Relaxed crystal structures

MgMnTc2O6 (R3), relaxed in r2SCAN+U:
{"group": "R3", "cell": {"a": 5.215, "c": 13.796}, "sites": [["Mn", "3a", 0, 0, 0.285], ["Mg", "3a", 0, 0, 0.795], ["Tc", "3a", 0, 0, 0.0014], ["Tc", "3a", 0, 0, 0.4982], ["O", "9b", 0.0363, 0.3439, 0.076], ["O", "9b", 0.6494, 0.9475, 0.5732]]}

Mn2Tc3O8 (R3m), relaxed in r2SCAN+U:
{"group": "R3m", "cell": {"a": 5.744, "c": 16.107}, "sites": [["Mn", "3a", 0, 0, 0.385], ["Mn", "3a", 0, 0, 0.6369], ["Tc", "9b", 0.8515, 0.1485, 0.1741], ["O", "3a", 0, 0, 0.2607], ["O", "3a", 0, 0, 0.7728], ["O", "9b", 0.8204, 0.1796, 0.4286], ["O", "9b", 0.1703, 0.8297, 0.5691]]}
